Relaxed structures: Rb2Po3

One point defect at a time was put into Rb2Po3: Rb vacancy (site 1 of 2); Rb vacancy (site 2 of 2); Po vacancy (site 1 of 3). The perfect cell has 30 atoms. In each cell the atoms and the lattice relaxed.

Rb2Po3 (Cc), relaxed in PBEsol:
{"group": "Cc", "cell": {"a": 8.604, "b": 11.692, "c": 8.399, "beta": 90.05}, "sites": [["Po", "4a", 0.2413, 0.1602, 0.3566], ["Po", "4a", 0.2585, 0.341, 0.8545], ["Po", "4a", 0.4999, 0.2378, 0.1198], ["Rb", "4a", 0.0001, 0.0899, 0], ["Rb", "4a", 0.0002, 0.4118, 0.2085]]}

A neutral Rb vacancy (site 1 of 2) in Rb2Po3 (Cc), 30-atom cell, relaxed in PBEsol:
29
Lattice="-4.1736 5.9241 8.4527 -4.1744 -5.9464 8.4677 8.3766 -0.0102 8.4747" pbc="T T T"
Rb -0.055 1.11 4.241
Po 1.998 1.818 7.245
Po -2.091 -4.073 7.266
Po -2.058 1.896 7.301
Rb 0.008 -1.064 8.492
Po -4.121 -2.857 9.508
Po 0.013 3.099 9.591
Rb -4.13 1.042 10.318
Rb 4.114 1.017 10.28
Po -2.221 4.147 11.39
Po 2.294 4.091 11.381
Po -1.986 -1.909 11.498
Po 1.997 -1.882 11.521
Po 6.331 -1.874 11.549
Po 0.003 -3.261 13.644
Po 4.175 2.817 13.666
Po -4.103 2.871 13.674
Rb 0.036 4.747 14.324
Rb -4.14 -1.063 14.512
Rb 4.152 -1.055 14.536
Po 2.139 -4.116 15.748
Po -1.896 1.875 15.65
Po 2.027 1.864 15.71
Rb 0.057 -1.138 16.768
Rb 4.138 4.845 16.879
Po -0.035 3.084 17.984
Rb -4.11 1.009 18.667
Po 2.033 -1.866 19.919
Rb 0.034 1.085 21.183

A neutral Rb vacancy (site 1 of 2) in Rb2Po3 (Cc), 30-atom cell, relaxed in r2SCAN:
29
Lattice="-4.3169 6.0358 8.5471 -4.3118 -6.0085 8.5303 8.6143 0.0082 8.5316" pbc="T T T"
Rb -0.059 1.117 4.234
Po -2.214 -4.091 7.283
Po 2.04 1.892 7.257
Po -2.078 1.964 7.312
Rb -0.005 -1.039 8.552
Po -4.26 -2.71 9.658
Po -0.011 3.292 9.778
Rb 4.219 1.076 10.336
Rb -4.249 1.104 10.385
Po -2.302 4.197 11.515
Po 2.327 4.163 11.5
Po -2.056 -1.91 11.585
Po 2.042 -1.904 11.589
Po 6.525 -1.889 11.577
Po -0.011 -3.402 13.842
Po -4.272 2.82 13.92
Po 4.27 2.757 13.896
Rb 0.008 4.824 14.473
Rb -4.296 -1.031 14.61
Rb 4.265 -1.038 14.61
Po 2.21 -4.129 15.819
Po 2.062 1.944 15.827
Po -2.026 1.959 15.828
Rb 0.02 -1.098 16.866
Rb 4.255 4.95 17.006
Po -0.077 3.314 18.197
Rb -4.3 1.102 18.834
Po 2.05 -1.873 20.033
Rb 0.01 1.143 21.312

A neutral Rb vacancy (site 2 of 2) in Rb2Po3 (Cc), 30-atom cell, relaxed in PBEsol:
29
Lattice="-4.1671 5.9263 8.4588 -4.1701 -5.9437 8.4693 8.3752 -0.0053 8.4833" pbc="T T T"
Rb 0.059 1.035 4.245
Po -2.119 1.858 7.223
Po -1.988 -4.11 7.327
Po 2.22 1.873 7.252
Rb 0.114 -1.032 8.5
Po 0.074 2.826 9.242
Po -4.218 -3.105 9.255
Rb -4.12 1.051 10.324
Rb 4.202 1.054 10.284
Rb -0.019 -4.842 10.482
Po -2.098 -1.851 11.482
Po 6.257 -1.921 11.47
Po 2.237 -1.837 11.539
Po -2.03 4.037 11.478
Po 1.934 4.028 11.579
Rb -0.028 1.164 12.879
Po 0.038 -2.69 13.589
Po 4.139 3.03 13.553
Po -4.141 3.082 13.559
Rb -4.161 -1.125 14.504
Rb 4.284 -1.123 14.549
Po 2.016 -4.043 15.745
Po 2.239 1.75 15.812
Po -2.261 1.817 15.848
Rb 4.136 4.862 16.898
Rb -0.033 -1.053 17.034
Po 0.031 2.802 17.636
Po 2.133 -1.892 19.98
Rb 0.012 1.015 21.201

A neutral Rb vacancy (site 2 of 2) in Rb2Po3 (Cc), 30-atom cell, relaxed in r2SCAN:
29
Lattice="-4.2825 6.0344 8.5754 -4.2782 -6.0165 8.5648 8.556 0.0046 8.568" pbc="T T T"
Rb 0.04 1.064 4.308
Po -2.044 -4.133 7.43
Po -2.205 1.911 7.353
Po 2.252 1.92 7.355
Rb 0.095 -1.048 8.607
Po -4.337 -3.258 9.286
Po 0.062 2.765 9.29
Rb 4.281 1.065 10.409
Rb -4.233 1.101 10.494
Rb -0.037 -4.888 10.618
Po 6.361 -1.933 11.638
Po -2.183 -1.858 11.665
Po 2.254 -1.867 11.706
Po -2.074 4.111 11.674
Po 1.971 4.101 11.699
Rb -0.028 1.213 13.041
Po 4.216 3.216 13.627
Po 0.012 -2.613 13.683
Po -4.249 3.274 13.662
Rb -4.303 -1.105 14.716
Rb 4.348 -1.108 14.732
Po 2.03 -4.091 15.922
Po 2.285 1.835 16.007
Po -2.334 1.875 16.032
Rb 4.203 4.958 17.12
Rb -0.042 -1.052 17.222
Po 0 2.777 17.75
Po 2.17 -1.899 20.232
Rb -0.027 1.075 21.448

A neutral Po vacancy (site 1 of 3) in Rb2Po3 (Cc), 30-atom cell, relaxed in PBEsol:
29
Lattice="-3.9379 5.9257 8.7236 -3.8848 -5.9057 8.7369 8.1554 -0.0485 8.8999" pbc="T T T"
Rb 0.281 0.934 4.267
Po -1.51 2.061 7.192
Po -2.008 -3.93 7.42
Po 1.788 2.008 7.648
Rb -3.78 4.815 8.617
Rb 0.073 -1.06 8.803
Po -4.007 -2.76 9.784
Rb -3.64 1.039 10.55
Rb 4.059 0.984 10.749
Po -1.809 -1.945 11.814
Po -1.435 3.838 11.842
Po 6.496 -2.011 11.922
Po 2.132 -1.927 12.005
Po 1.699 3.883 12.041
Rb 0.225 0.875 13.515
Po -3.721 3.025 14.115
Po 0.066 -3.172 14.219
Po 4.162 2.794 14.278
Rb -3.889 -0.844 14.708
Rb 4.395 -1.034 14.986
Rb 0.086 4.884 15.211
Po 2.17 -3.99 16.366
Po -1.86 1.95 16.467
Po 2.359 1.677 16.556
Rb -0.003 -1.082 17.558
Po 0.273 2.924 18.583
Rb -3.821 1.086 19.377
Po 1.879 -1.818 20.584
Rb 0.092 1.039 21.991

A neutral Po vacancy (site 1 of 3) in Rb2Po3 (Cc), 30-atom cell, relaxed in r2SCAN:
29
Lattice="-4.2322 6.0283 8.7607 -4.2358 -5.9884 8.7333 8.4097 0.0213 8.7294" pbc="T T T"
Rb 0.204 1.054 4.317
Po -1.947 1.999 7.245
Po -2.314 -4.03 7.266
Po 1.974 2.035 7.485
Rb -0.025 -1.044 8.678
Rb -4.035 4.875 8.709
Po -4.364 -2.659 9.89
Rb -0.094 -4.774 10.433
Rb -4.089 1.141 10.568
Rb 4.122 1.113 10.62
Po -2.065 -1.886 11.795
Po 2.041 -1.876 11.797
Po 6.603 -1.842 11.823
Po -1.625 4.083 11.778
Po 1.418 4.077 11.753
Rb -0.014 0.986 13.246
Po -0.057 -3.288 14.257
Po 4.105 2.749 14.287
Po -4.174 2.818 14.333
Rb -4.249 -0.996 14.883
Rb 4.22 -1.011 14.872
Rb -0.049 4.982 15.115
Po 2.155 -4.07 16.264
Po 2.01 1.875 16.32
Po -1.994 1.966 16.309
Rb -0.175 -1.111 17.469
Po 0.091 3.329 18.67
Po 1.823 -1.812 20.559
Rb -0.318 1.041 21.784
